Relaxed surfaces of TiHf3N2 (Pm)

Miller indices refer to the conventional cell with roughly a = 5.0 Å, b = 3.2 Å, c = 5.4 Å, beta = 91.0°. A slab's termination, or an adsorbate's site, needn't be the most stable one. Unless it was free, the lattice is the bulk crystal's, which may come from another functional.

A (101) slab (9 Hf, 6 N and 3 Ti atoms), relaxed in r2SCAN with the first 9 atoms held:
18
Lattice="3.19 0 0 0 7.5397 0 0 0 25.2069" pbc="T T F"
Hf 0 0.055 6.363
Hf 1.595 2.335 7.618
N 0 3.876 7.621
N 1.595 0.112 7.816
Hf 1.595 5.386 7.779
Ti 0 0.159 9.176
Hf 0 3.688 9.889
Hf 1.595 5.983 11.23
N 0 0.005 11.301
N 1.595 3.771 11.432
Hf 1.595 1.556 11.453
Ti 0 3.835 12.795
Hf 0 7.395 13.499
Hf 1.595 2.164 14.912
N 0 3.666 15.026
Hf 1.595 5.184 15.052
N 1.595 7.432 15.077
Ti 0 7.478 16.28

A (101) slab with F added as an adsorbate (1 F, 18 Hf, 12 N and 6 Ti atoms), relaxed in r2SCAN with the first 18 atoms held:
37
Lattice="6.38 0 0 0 7.5397 0 0 0 25.2069" pbc="T T F"
Ti 0 7.472 6.415
Ti 3.19 7.472 6.415
Hf 1.595 5.168 7.624
Hf 4.785 5.168 7.624
N 1.595 7.413 7.618
N 4.785 7.413 7.618
N 0 3.648 7.661
N 3.19 3.648 7.661
Hf 1.595 2.149 7.792
Hf 4.785 2.149 7.792
Hf 0 7.368 9.198
Hf 3.19 7.368 9.198
Ti 0 3.86 9.889
Ti 3.19 3.86 9.889
Hf 1.595 1.546 11.226
Hf 4.785 1.546 11.226
N 1.595 3.768 11.255
N 4.785 3.768 11.255
N 0.001 0.002 11.411
N 3.189 0.002 11.411
Hf 1.595 5.972 11.454
Hf 4.785 5.981 11.455
Hf 3.198 3.704 12.793
Hf 6.372 3.704 12.793
Ti 0.004 0.131 13.53
Ti 3.186 0.131 13.529
Hf 4.785 5.36 14.835
N 1.595 0.095 14.891
N 4.785 0.092 14.937
Hf 1.595 5.383 14.946
Hf 4.785 2.336 14.983
Hf 1.595 2.313 15.071
N 0.007 3.863 15.059
N 3.183 3.863 15.059
Hf 3.21 0.047 16.391
Hf 6.36 0.048 16.391
F 4.785 7.48 17.826

A (101) slab with F added as an adsorbate (1 F, 18 Hf, 12 N and 6 Ti atoms), relaxed in r2SCAN with the first 18 atoms held:
37
Lattice="6.38 0 0 0 7.5397 0 0 0 25.2069" pbc="T T F"
Hf 0 0.055 6.363
Hf 3.19 0.055 6.363
Hf 1.595 2.335 7.618
Hf 4.785 2.335 7.618
N 0 3.876 7.621
N 3.19 3.876 7.621
N 1.595 0.112 7.816
N 4.785 0.112 7.816
Hf 1.595 5.386 7.779
Hf 4.785 5.386 7.779
Ti 0 0.159 9.176
Ti 3.19 0.159 9.176
Hf 0 3.688 9.889
Hf 3.19 3.688 9.889
Hf 1.595 5.983 11.23
Hf 4.785 5.983 11.23
N 0 0.005 11.301
N 3.19 0.005 11.301
N 1.595 3.769 11.405
N 4.785 3.771 11.425
Hf 1.595 1.549 11.454
Hf 4.785 1.56 11.466
Ti 0.02 3.839 12.793
Ti 3.17 3.839 12.793
Hf 3.214 7.388 13.513
Hf 6.356 7.388 13.513
Hf 1.595 2.171 14.808
Hf 4.785 2.143 14.909
N 3.199 3.652 15.011
N 6.371 3.652 15.011
Hf 1.595 5.161 14.964
Hf 4.785 5.181 15.05
N 1.595 7.424 15.036
N 4.785 7.423 15.12
Ti 0.091 7.464 16.335
Ti 3.099 7.464 16.335
F 1.595 0.044 17.694

A (11-1) slab (12 Hf, 8 N and 4 Ti atoms), relaxed in r2SCAN with the first 12 atoms held:
24
Lattice="6.0588 0 0 -1.8373 5.9332 0 0 0 23.7376" pbc="T T F"
N -0.158 4.706 6.349
Hf 2.824 0.655 6.433
Hf 1.727 3.56 6.356
Ti 4.734 3 6.743
Hf 4.044 5.878 6.722
N 2.994 2.429 7.709
Hf 0.005 4.704 8.685
Hf 1.177 1.828 8.815
N 4.188 5.882 8.902
Ti 3.039 4.089 8.991
Hf 4.203 1.224 9.11
N 1.324 3.638 10.118
Hf -1.665 5.906 11.073
Hf -0.517 3.021 11.267
N 4.371 1.119 11.401
Hf 2.515 2.447 11.528
Ti 1.35 5.299 11.476
N -0.395 4.805 12.569
Hf 4.465 1.223 13.613
Ti 1.571 0.549 13.707
Hf 3.855 4.228 13.67
N 2.584 2.368 13.896
Hf 0.834 3.57 13.901
N 5.971 0.171 14.514

A (11-1) slab (12 Hf, 8 N and 4 Ti atoms), relaxed in r2SCAN with the first 12 atoms held:
24
Lattice="6.0588 0 0 -1.8373 5.9332 0 0 0 23.7376" pbc="T T F"
N 5.986 0.174 6.727
N 2.608 2.366 7.344
Hf 0.855 3.583 7.352
Ti 1.596 0.545 7.511
Hf 3.881 4.222 7.567
Hf 4.487 1.208 7.653
N -0.356 4.833 8.685
Hf 2.523 2.419 9.693
Ti 1.36 5.284 9.812
N 4.345 1.144 9.901
Hf -0.503 3.023 9.988
Hf -1.675 5.899 10.118
N 1.335 3.62 11.119
Hf 4.193 1.185 12.144
Ti 3.089 4.057 12.266
N 4.187 5.88 12.308
Hf 1.181 1.815 12.454
Hf 0.049 4.708 12.526
N 3.011 2.412 13.541
Ti 4.773 2.99 14.478
Hf 4.059 5.851 14.504
Hf 2.834 0.652 14.82
Hf 1.759 3.567 14.885
N -0.135 4.7 14.88

A (11-1) slab with F added as an adsorbate (1 F, 12 Hf, 8 N and 4 Ti atoms), relaxed in r2SCAN with the first 12 atoms held:
25
Lattice="6.0588 0 0 -1.8373 5.9332 0 0 0 23.7376" pbc="T T F"
N -0.158 4.706 6.349
Hf 2.824 0.655 6.433
Hf 1.727 3.56 6.356
Ti 4.734 3 6.743
Hf 4.044 5.878 6.722
N 2.994 2.429 7.709
Hf 0.005 4.704 8.685
Hf 1.177 1.828 8.815
N 4.188 5.882 8.902
Ti 3.039 4.089 8.991
Hf 4.203 1.224 9.11
N 1.324 3.638 10.118
Hf -1.647 5.921 11.153
N 4.339 1.106 11.339
Hf -0.533 3.039 11.253
Hf 2.518 2.408 11.498
Ti 1.344 5.264 11.476
N -0.334 4.817 12.56
Hf 4.614 1.217 13.549
Hf 3.876 4.17 13.617
N 2.689 2.34 13.764
Ti 1.571 0.636 13.871
Hf 0.839 3.463 13.983
N 0.163 1.638 14.696
F -0.64 4.738 15.088

A (11-1) slab with F added as an adsorbate (1 F, 12 Hf, 8 N and 4 Ti atoms), relaxed in r2SCAN with the first 12 atoms held:
25
Lattice="6.0588 0 0 -1.8373 5.9332 0 0 0 23.7376" pbc="T T F"
N 5.986 0.174 6.727
N 2.608 2.366 7.344
Hf 0.855 3.583 7.352
Ti 1.596 0.545 7.511
Hf 3.881 4.222 7.567
Hf 4.487 1.208 7.653
N -0.356 4.833 8.685
Hf 2.523 2.419 9.693
Ti 1.36 5.284 9.812
N 4.345 1.144 9.901
Hf -0.503 3.023 9.988
Hf -1.675 5.899 10.118
N 1.341 3.618 11.128
Hf 4.171 1.159 12.152
Ti 3.131 4.035 12.237
N 4.194 5.881 12.286
Hf 1.161 1.843 12.483
Hf 0.072 4.751 12.502
N 3.033 2.426 13.552
Ti 4.918 2.983 14.353
Hf 4.034 5.827 14.459
N -0.101 4.744 14.849
Hf 2.798 0.689 14.896
Hf 1.779 3.624 14.914
F 2.663 2.278 16.292

A (11-1) slab with F added as an adsorbate (1 F, 12 Hf, 8 N and 4 Ti atoms), relaxed in r2SCAN with the first 12 atoms held:
25
Lattice="6.0588 0 0 -1.8373 5.9332 0 0 0 23.7376" pbc="T T F"
N -0.158 4.706 6.349
Hf 2.824 0.655 6.433
Hf 1.727 3.56 6.356
Ti 4.734 3 6.743
Hf 4.044 5.878 6.722
N 2.994 2.429 7.709
Hf 0.005 4.704 8.685
Hf 1.177 1.828 8.815
N 4.188 5.882 8.902
Ti 3.039 4.089 8.991
Hf 4.203 1.224 9.11
N 1.324 3.638 10.118
Hf -1.65 5.93 11.082
Hf -0.534 3.032 11.243
N 4.364 1.12 11.372
Hf 2.481 2.39 11.521
Ti 1.378 5.282 11.504
N -0.408 4.789 12.577
Hf 4.485 1.254 13.566
Hf 3.779 4.211 13.559
Ti 1.552 0.488 13.82
N 2.557 2.328 13.898
Hf 0.813 3.58 13.948
N 5.863 0.092 14.505
F 0.582 5.15 15.264

A (11-1) slab (12 Hf, 8 N and 4 Ti atoms), relaxed in r2SCAN with the first 12 atoms held:
24
Lattice="6.0588 0 0 -1.8373 5.9332 0 0 0 23.7376" pbc="T T F"
N -0.158 4.706 6.349
Hf 2.824 0.655 6.433
Hf 1.727 3.56 6.356
Ti 4.734 3 6.743
Hf 4.044 5.878 6.722
N 2.994 2.429 7.709
Hf 0.005 4.704 8.685
Hf 1.177 1.828 8.815
N 4.188 5.882 8.902
Ti 3.039 4.089 8.991
Hf 4.203 1.224 9.11
N 1.324 3.638 10.118
Hf -1.658 5.917 11.142
N 4.339 1.111 11.339
Hf -0.529 3.035 11.253
Hf 2.528 2.422 11.505
Ti 1.324 5.269 11.473
N -0.361 4.805 12.596
Hf 4.599 1.21 13.562
Hf 3.858 4.168 13.582
Ti 1.573 0.638 13.839
N 2.696 2.338 13.788
Hf 0.813 3.453 13.977
N 0.171 1.594 14.674
